Relaxed structures: Fm-3m PbTe(110) on F-43m InSb(110)

1 cell of PbTe(110) on 1 of InSb(110), with [1-10] along [1-10]; the film is strained by +0.3% and +0.3% in the plane and −0.1% along its normal. The learned potential PET-MAD placed the film on the substrate, for up to three pairs of terminations. DFT then relaxed up to 6 Å on each side of the interface, with the rest of the substrate held and the rest of the film rigid, and the same atoms of each slab alone.

The interface (10 In, 10 Pb, 10 Sb and 10 Te atoms), relaxed in r2SCAN+rVV10:
40
Lattice="4.6157 0 0 0 6.5275 0 0 0 57.6" pbc="T T F"
Sb 0 5.098 6.732
In 2.305 3.734 7.549
In 0.006 6.472 9.233
Sb 2.314 1.583 9.327
In 2.308 3.264 11.601
Sb 0 4.896 11.601
In 0 0 13.909
Sb 2.308 1.632 13.909
In 2.308 3.264 16.217
Sb 0 4.896 16.217
In 0 0 18.525
Sb 2.308 1.632 18.525
In 2.308 3.264 20.832
Sb 0 4.896 20.832
In 0 0 23.14
Sb 2.308 1.632 23.14
Sb 4.612 4.826 25.39
In 2.304 3.203 25.495
In 4.611 0.076 27.541
Sb 2.304 1.747 27.894
Te 4.612 5.45 30.209
Pb 4.611 2.361 30.286
Pb 2.304 5.593 32.426
Te 2.304 2.256 32.482
Pb 4.611 2.252 34.778
Te 4.611 5.516 34.778
Te 2.304 2.252 37.075
Pb 2.304 5.516 37.075
Pb 4.611 2.252 39.373
Te 4.611 5.516 39.373
Te 2.304 2.252 41.67
Pb 2.304 5.516 41.67
Pb 4.611 2.252 43.968
Te 4.611 5.516 43.968
Te 2.304 2.252 46.265
Pb 2.304 5.516 46.265
Te 4.609 5.49 48.672
Pb 4.611 2.251 48.79
Pb 2.303 5.684 50.72
Te 2.302 2.17 50.892

The strained slab of Fm-3m PbTe(110) alone (10 Pb and 10 Te atoms), relaxed in r2SCAN+rVV10:
20
Lattice="4.6157 0 0 0 6.5275 0 0 0 34.56" pbc="T T F"
Te 4.61 5.447 6.912
Pb 4.609 2.431 7.073
Pb 2.301 5.508 9.01
Te 2.298 2.217 9.119
Pb 4.608 2.249 11.534
Te 4.608 5.513 11.534
Te 2.3 2.249 13.832
Pb 2.3 5.513 13.832
Pb 4.608 2.249 16.129
Te 4.608 5.513 16.129
Te 2.3 2.249 18.427
Pb 2.3 5.513 18.427
Pb 4.608 2.249 20.724
Te 4.608 5.513 20.724
Te 2.3 2.249 23.021
Pb 2.3 5.513 23.021
Te 4.606 5.486 25.428
Pb 4.608 2.248 25.546
Pb 2.3 5.681 27.476
Te 2.299 2.167 27.648
